Relaxed structures from a DFT study of the gas-phase reaction HfCp2Cl2 + Si(OH)(NH2)3 → Hf(OSi(NH2)3)Cp2Cl + HCl; second reactant: a molecular model of a silanol on nitride, surface modeled: silicon nitride

They can include metastable forms and fragments. Learned potentials proposed many of the starting structures.

A free molecule (10 C, 1 Cl, 16 H, 1 Hf, 3 N, 1 O and 1 Si atoms, singlet), relaxed in ωB97X-D3(BJ):
33
pbc="F F F"
Hf -0.659 0.31 0.522
C -1.259 1.671 2.561
H -2.19 2.236 2.534
C 0.012 2.141 2.122
H 0.212 3.12 1.689
C 0.948 1.104 2.305
H 1.998 1.131 2.018
C 0.261 -0.027 2.815
H 0.709 -0.99 3.061
C -1.102 0.342 3.005
H -1.886 -0.296 3.409
C -0.694 -2.059 -0.288
H 0.28 -2.517 -0.459
C -1.429 -1.306 -1.239
H -1.114 -1.072 -2.255
C -2.61 -0.843 -0.608
H -3.371 -0.214 -1.066
C -2.596 -1.282 0.736
H -3.368 -1.086 1.48
C -1.407 -2.04 0.934
H -1.106 -2.531 1.859
Cl -1.69 2.176 -0.657
N 3.345 0.918 -1.615
H 3.394 1.752 -1.05
H 4.016 0.947 -2.367
Si 1.812 0.176 -1.862
N 2.194 -1.399 -2.412
H 2.978 -1.919 -2.054
H 1.539 -1.963 -2.926
N 0.7 0.781 -3.029
H 0.051 1.499 -2.739
H 0.987 0.909 -3.987
O 1.045 0.331 -0.436

The reactants' complex (10 C, 2 Cl, 17 H, 1 Hf, 3 N, 1 O and 1 Si atoms, singlet), relaxed in ωB97X-D3(BJ):
35
pbc="F F F"
Hf -1.495 0.701 1.034
C -2.091 -1.693 0.755
H -1.709 -2.415 1.476
C -1.441 -1.283 -0.445
H -0.471 -1.616 -0.814
C -2.293 -0.36 -1.1
H -2.071 0.139 -2.041
C -3.436 -0.161 -0.294
H -4.252 0.531 -0.494
C -3.316 -0.995 0.851
H -4.029 -1.056 1.673
C -0.334 -0.293 2.983
H -0.833 -1.085 3.542
C 0.534 -0.464 1.866
H 0.801 -1.411 1.399
C 0.965 0.813 1.445
H 1.608 1.031 0.589
C 0.377 1.778 2.311
H 0.483 2.858 2.225
C -0.4 1.094 3.27
H -0.997 1.554 4.055
Cl -3.216 1.909 2.207
Cl -0.94 2.432 -0.584
N 2.452 -1.404 -1.06
H 2.72 -1.221 -0.108
H 2.445 -2.381 -1.298
Si 2.161 -0.171 -2.209
N 2.938 1.206 -1.517
H 2.721 2.122 -1.881
H 3.912 1.149 -1.26
N 2.615 -0.843 -3.713
H 2.215 -0.493 -4.569
H 3.51 -1.281 -3.855
O 0.613 0.302 -2.497
H 0.251 1.008 -1.941
